Relaxed surfaces of RbAu3Se2 (P-3m1)

Miller indices refer to the conventional cell with roughly a = 6.2 Å, c = 5.3 Å. A slab's termination, or an adsorbate's site, needn't be the most stable one. Unless it was free, the lattice is the bulk crystal's, which may come from another functional.

A (0001) slab (18 Au, 6 Rb and 12 Se atoms), relaxed in r2SCAN:
36
Lattice="6.1723 0 0 0 10.6907 0 0 0 32.0896" pbc="T T F"
Rb 0 0.03 8.651
Se 3.086 8.902 8.903
Se 0 3.575 8.987
Au 1.552 8.027 10.629
Au 4.621 8.027 10.629
Au 3.086 10.676 10.628
Au 1.551 2.664 10.657
Au 4.622 2.664 10.657
Au 0 5.36 10.664
Se 0 7.172 12.327
Se 3.086 1.74 12.353
Rb 3.086 5.324 13.224
Rb 0 0.021 13.472
Se 3.086 8.886 14.336
Se 0 3.586 14.359
Au 1.543 2.673 16.045
Au 4.629 2.673 16.045
Au 1.543 8.018 16.045
Au 4.629 8.018 16.045
Au 3.086 10.671 16.037
Au 0 5.366 16.052
Se 3.086 1.759 17.731
Se 0 7.15 17.753
Rb 3.086 5.324 18.617
Rb 0 0.022 18.866
Se 0 3.605 19.736
Se 3.086 8.864 19.763
Au 1.536 2.682 21.433
Au 4.637 2.682 21.433
Au 3.086 10.676 21.425
Au 0 5.36 21.461
Au 1.534 8.009 21.461
Au 4.638 8.009 21.461
Se 3.086 1.771 23.102
Se 0 7.134 23.187
Rb 3.086 5.316 23.439

A (0001) slab (9 Au, 3 Rb and 6 Se atoms), relaxed in r2SCAN with the first 8 atoms held:
18
Lattice="6.1723 0 0 -3.0862 5.3454 0 0 0 31.0884" pbc="T T F"
Se 3.086 1.782 12.345
Rb 0 0 13.347
Se 0 3.564 14.348
Au 3.086 0 16.045
Au -1.543 2.673 16.045
Au 1.543 2.673 16.045
Se 3.086 1.782 17.742
Rb 0 0 18.743
Rb 0 0 8.663
Se 0 3.564 8.911
Au 3.086 0 10.649
Au -1.543 2.673 10.649
Au 1.543 2.673 10.649
Se 0 3.564 19.438
Au -1.535 2.677 21.169
Au 1.535 2.677 21.169
Au 0 5.336 21.169
Se 3.086 1.782 22.822

A (21-30) slab (36 Au, 12 Rb and 24 Se atoms), relaxed in r2SCAN with the first 28 atoms held:
72
Lattice="10.7931 0 0 0 16.3304 0 0 0 28.0222" pbc="T T F"
Au 2.698 4.083 11.991
Au 8.095 4.083 11.991
Au 2.698 12.248 11.991
Au 8.095 12.248 11.991
Se 4.395 10.498 12.327
Se 9.792 10.498 12.327
Rb 0 6.999 13.001
Rb 5.397 6.999 13.001
Au 2.698 15.164 13.001
Au 8.095 15.164 13.001
Se 1.001 3.499 13.674
Se 6.398 3.499 13.674
Au 2.698 1.75 14.011
Au 8.095 1.75 14.011
Au 2.698 9.915 14.011
Au 8.095 9.915 14.011
Se 4.395 0 14.348
Se 9.792 0 14.348
Au 2.698 4.666 15.021
Au 8.095 4.666 15.021
Rb 0 12.831 15.021
Rb 5.397 12.831 15.021
Se 1.001 9.332 15.695
Se 6.398 9.332 15.695
Au 2.698 7.582 16.031
Au 8.095 7.582 16.031
Au 2.698 15.747 16.031
Au 8.095 15.747 16.031
Se 2.355 0.445 7.919
Au 10.701 0.491 8.009
Se 8.26 0.572 8.045
Se 2.748 8.553 8.212
Au 5.245 8.556 8.328
Se 7.668 8.691 8.307
Au 3.049 2.477 9.068
Au 8.734 2.703 9.146
Rb 5.815 11.846 9.066
Au 3.325 6.405 9.227
Rb 0.494 11.41 9.2
Au 8.477 6.64 9.361
Au 1.904 15.276 9.778
Au 7.622 15.398 9.84
Se 4.218 4.363 10.134
Se 9.643 4.708 10.234
Au 3.351 9.539 10.352
Au 8.515 9.601 10.404
Rb 5.44 1.269 11.154
Rb 0.039 1.307 11.324
Se 6.482 14.033 11.562
Se 1.023 13.973 11.653
Se 9.77 5.856 16.369
Se 4.311 5.797 16.461
Rb 10.755 2.193 16.699
Rb 5.353 2.231 16.868
Au 2.278 10.229 17.618
Au 7.442 10.29 17.67
Se 1.15 15.122 17.789
Se 6.575 15.467 17.888
Au 3.171 4.432 18.182
Au 8.889 4.554 18.245
Au 2.316 13.19 18.661
Rb 10.299 8.42 18.822
Au 7.468 13.424 18.796
Au 2.059 0.796 18.876
Au 7.744 1.022 18.954
Rb 4.979 7.984 18.956
Se 3.126 11.139 19.715
Au 5.548 11.274 19.694
Se 8.046 11.277 19.81
Se 2.533 2.927 19.977
Au 0.093 3.009 20.014
Se 8.438 3.054 20.104
